Relaxed structures: Fd-3m Ge(100) on Fm-3m Li3Sb(100)

5 cells of Ge(100) on 4 of Li3Sb(100), with [01-3] along [011]; the film is strained by +3.2% and +3.2% in the plane and −2.9% along its normal. The learned potential PET-MAD placed the film on the substrate, for up to three pairs of terminations. DFT then relaxed up to 6 Å on each side of the interface, with the rest of the substrate held and the rest of the film rigid, and the same atoms of each slab alone.

The interface (Ge80H10Li84Sb28), relaxed in r2SCAN+rVV10:
202
Lattice="9.2287 0 0 0 9.2287 0 0 0 60.48" pbc="T T F"
Li 0.005 2.277 7.718
Li 4.619 2.277 7.718
Li 0.005 6.891 7.718
Li 4.619 6.891 7.718
Sb 2.309 2.324 9.099
Sb 6.924 2.324 9.099
Sb 2.309 6.938 9.099
Sb 6.924 6.938 9.099
Li 0.004 4.6 9.406
Li 4.619 4.6 9.406
Li 0.004 9.214 9.406
Li 4.619 9.214 9.406
Li 2.311 0.008 10.754
Li 6.925 0.008 10.754
Li 0.002 2.304 10.792
Li 4.616 2.304 10.792
Li 2.311 4.622 10.754
Li 6.925 4.622 10.754
Li 0.002 6.919 10.792
Li 4.616 6.919 10.792
Sb 4.612 0 12.397
Sb 9.226 0 12.397
Li 2.309 2.307 12.374
Li 6.923 2.307 12.374
Sb 4.612 4.614 12.397
Sb 9.226 4.614 12.397
Li 2.309 6.921 12.374
Li 6.923 6.921 12.374
Li 2.307 0 13.983
Li 6.921 0 13.983
Li 0 2.307 13.983
Li 4.614 2.307 13.983
Li 2.307 4.614 13.983
Li 6.921 4.614 13.983
Li 0 6.921 13.983
Li 4.614 6.921 13.983
Li 0 0 15.614
Li 4.614 0 15.614
Sb 2.307 2.307 15.614
Sb 6.921 2.307 15.614
Li 0 4.614 15.614
Li 4.614 4.614 15.614
Sb 2.307 6.921 15.614
Sb 6.921 6.921 15.614
Li 2.307 0 17.246
Li 6.921 0 17.246
Li 0 2.307 17.246
Li 4.614 2.307 17.246
Li 2.307 4.614 17.246
Li 6.921 4.614 17.246
Li 0 6.921 17.246
Li 4.614 6.921 17.246
Sb 0 0 18.877
Sb 4.614 0 18.877
Li 2.307 2.307 18.877
Li 6.921 2.307 18.877
Sb 0 4.614 18.877
Sb 4.614 4.614 18.877
Li 2.307 6.921 18.877
Li 6.921 6.921 18.877
Li 2.307 0 20.509
Li 6.921 0 20.509
Li 0 2.307 20.509
Li 4.614 2.307 20.509
Li 2.307 4.614 20.509
Li 6.921 4.614 20.509
Li 0 6.921 20.509
Li 4.614 6.921 20.509
Li 0 0 22.14
Li 4.614 0 22.14
Sb 2.307 2.307 22.14
Sb 6.921 2.307 22.14
Li 0 4.614 22.14
Li 4.614 4.614 22.14
Sb 2.307 6.921 22.14
Sb 6.921 6.921 22.14
Li 2.307 0 23.771
Li 6.921 0 23.771
Li 0 2.307 23.771
Li 4.614 2.307 23.771
Li 2.307 4.614 23.771
Li 6.921 4.614 23.771
Li 0 6.921 23.771
Li 4.614 6.921 23.771
Li 2.321 2.31 25.251
Li 6.891 2.408 25.281
Li 2.262 6.756 25.301
Sb 0.027 0 25.431
Sb 4.613 0.076 25.409
Sb 4.573 4.548 25.398
Sb 0.056 4.573 25.363
Li 6.902 7.026 25.442
Li 4.541 6.873 26.895
Li 6.938 0.149 27.022
Li 7.014 4.688 27.034
Li 9.186 6.805 27.004
Li 2.352 9.134 27.004
Li 0.009 2.314 27.159
Li 4.636 2.365 27.223
Li 2.241 4.426 27.289
Sb 6.811 7.083 28.343
Sb 2.407 6.699 28.779
Li 4.431 8.829 28.814
Sb 2.289 1.974 28.895
Sb 6.915 2.628 28.881
Li 0.48 8.916 28.891
Li 4.873 5.049 28.962
Li 0.261 3.473 29.791
Li 8.987 6.329 29.815
Li 7.038 0.122 29.971
Li 4.645 2.181 30.373
Ge 7.355 4.333 31.039
Li 6.531 6.818 30.985
Ge 3.555 6.76 31.29
Ge 1.258 1.385 31.423
Ge 9.167 8.375 31.387
Ge 4.874 9.004 31.372
Ge 5.192 4.944 32.414
Ge 8.851 3.023 32.565
Ge 1.492 6.962 32.72
Ge 3.327 1.09 32.793
Ge 7.026 8.694 32.77
Ge 4.243 3.115 33.937
Ge 0.613 4.919 33.923
Ge 6.176 6.707 34.017
Ge 7.916 1.311 34.108
Ge 2.422 8.604 34.269
Ge 6.069 2.231 35.426
Ge 2.429 4.037 35.376
Ge 8.022 5.819 35.396
Ge 0.534 0.352 35.478
Ge 4.346 7.67 35.452
Ge 5.201 0.33 36.808
Ge 1.51 2.176 36.808
Ge 7.047 4.021 36.808
Ge 3.356 5.867 36.808
Ge 8.893 7.713 36.808
Ge 3.356 1.253 38.182
Ge 8.893 3.099 38.182
Ge 5.201 4.944 38.182
Ge 1.51 6.79 38.182
Ge 7.047 8.636 38.182
Ge 7.97 1.253 39.555
Ge 4.279 3.099 39.555
Ge 0.587 4.944 39.555
Ge 6.124 6.79 39.555
Ge 2.433 8.636 39.555
Ge 0.587 0.33 40.929
Ge 6.124 2.176 40.929
Ge 2.433 4.021 40.929
Ge 7.97 5.867 40.929
Ge 4.279 7.713 40.929
Ge 5.201 0.33 42.302
Ge 1.51 2.176 42.302
Ge 7.047 4.021 42.302
Ge 3.356 5.867 42.302
Ge 8.893 7.713 42.302
Ge 3.356 1.253 43.676
Ge 8.893 3.099 43.676
Ge 5.201 4.944 43.676
Ge 1.51 6.79 43.676
Ge 7.047 8.636 43.676
Ge 7.97 1.253 45.05
Ge 4.279 3.099 45.05
Ge 0.587 4.944 45.05
Ge 6.124 6.79 45.05
Ge 2.433 8.636 45.05
Ge 0.587 0.33 46.423
Ge 6.124 2.176 46.423
Ge 2.433 4.021 46.423
Ge 7.97 5.867 46.423
Ge 4.279 7.713 46.423
Ge 5.201 0.331 47.8
Ge 1.509 2.176 47.8
Ge 7.046 4.022 47.8
Ge 3.355 5.868 47.8
Ge 8.892 7.714 47.8
Ge 3.355 1.254 49.184
Ge 8.892 3.1 49.184
Ge 5.201 4.945 49.184
Ge 1.509 6.791 49.184
Ge 7.046 8.637 49.184
Ge 7.968 1.254 50.552
Ge 4.276 3.1 50.552
Ge 0.585 4.946 50.552
Ge 6.122 6.792 50.552
Ge 2.431 8.637 50.552
Ge 0.59 0.343 51.89
Ge 6.127 2.188 51.89
Ge 2.436 4.034 51.89
Ge 7.973 5.88 51.89
Ge 4.281 7.725 51.89
H 5.593 1.121 52.836
H 1.133 1.428 52.81
H 1.902 2.966 52.836
H 6.67 3.273 52.81
H 7.439 4.812 52.836
H 2.979 5.119 52.81
H 3.748 6.658 52.836
H 8.516 6.965 52.81
H 0.056 8.504 52.836
H 4.825 8.811 52.81

The strained slab of Fd-3m Ge(100) alone (Ge80H10), relaxed in r2SCAN+rVV10:
90
Lattice="9.2287 0 0 0 9.2287 0 0 0 35.84" pbc="T T F"
Ge 9.152 8.292 7.057
Ge 4.966 8.914 7.062
Ge 7.505 4.868 7.405
Ge 1.071 1.208 7.792
Ge 3.84 6.811 7.856
Ge 3.44 1.078 8.545
Ge 8.764 3.024 8.524
Ge 5.291 4.906 8.532
Ge 7.059 8.616 8.51
Ge 1.442 6.924 8.56
Ge 4.249 3.064 9.888
Ge 0.597 4.937 9.88
Ge 7.842 1.221 9.998
Ge 6.247 6.798 10.004
Ge 2.414 8.63 10.113
Ge 2.43 3.997 11.315
Ge 0.508 0.334 11.391
Ge 6.061 2.194 11.38
Ge 8.024 5.818 11.385
Ge 4.326 7.688 11.387
Ge 5.196 0.314 12.756
Ge 1.505 2.159 12.756
Ge 7.042 4.005 12.756
Ge 3.351 5.851 12.756
Ge 8.888 7.697 12.756
Ge 3.351 1.236 14.13
Ge 8.888 3.082 14.13
Ge 5.196 4.928 14.13
Ge 1.505 6.774 14.13
Ge 7.042 8.62 14.13
Ge 7.965 1.236 15.503
Ge 4.273 3.082 15.503
Ge 0.582 4.928 15.503
Ge 6.119 6.774 15.503
Ge 2.428 8.62 15.503
Ge 0.582 0.314 16.877
Ge 6.119 2.159 16.877
Ge 2.428 4.005 16.877
Ge 7.965 5.851 16.877
Ge 4.273 7.697 16.877
Ge 5.196 0.314 18.25
Ge 1.505 2.159 18.25
Ge 7.042 4.005 18.25
Ge 3.351 5.851 18.25
Ge 8.888 7.697 18.25
Ge 3.351 1.236 19.624
Ge 8.888 3.082 19.624
Ge 5.196 4.928 19.624
Ge 1.505 6.774 19.624
Ge 7.042 8.62 19.624
Ge 7.965 1.236 20.997
Ge 4.273 3.082 20.997
Ge 0.582 4.928 20.997
Ge 6.119 6.774 20.997
Ge 2.428 8.62 20.997
Ge 0.582 0.314 22.371
Ge 6.119 2.159 22.371
Ge 2.428 4.005 22.371
Ge 7.965 5.851 22.371
Ge 4.273 7.697 22.371
Ge 5.196 0.315 23.747
Ge 1.504 2.16 23.747
Ge 7.041 4.006 23.747
Ge 3.35 5.852 23.747
Ge 8.887 7.698 23.747
Ge 3.35 1.238 25.131
Ge 8.887 3.083 25.131
Ge 5.196 4.929 25.131
Ge 1.504 6.775 25.131
Ge 7.041 8.62 25.131
Ge 7.963 1.238 26.5
Ge 4.271 3.084 26.5
Ge 0.58 4.93 26.5
Ge 6.117 6.775 26.5
Ge 2.426 8.621 26.5
Ge 0.585 0.326 27.838
Ge 6.122 2.172 27.838
Ge 2.43 4.018 27.838
Ge 7.968 5.864 27.838
Ge 4.276 7.709 27.838
H 5.588 1.105 28.784
H 1.128 1.411 28.758
H 1.897 2.95 28.784
H 6.665 3.257 28.758
H 7.434 4.796 28.784
H 2.974 5.103 28.758
H 3.742 6.642 28.784
H 8.511 6.949 28.758
H 0.051 8.488 28.784
H 4.819 8.794 28.758
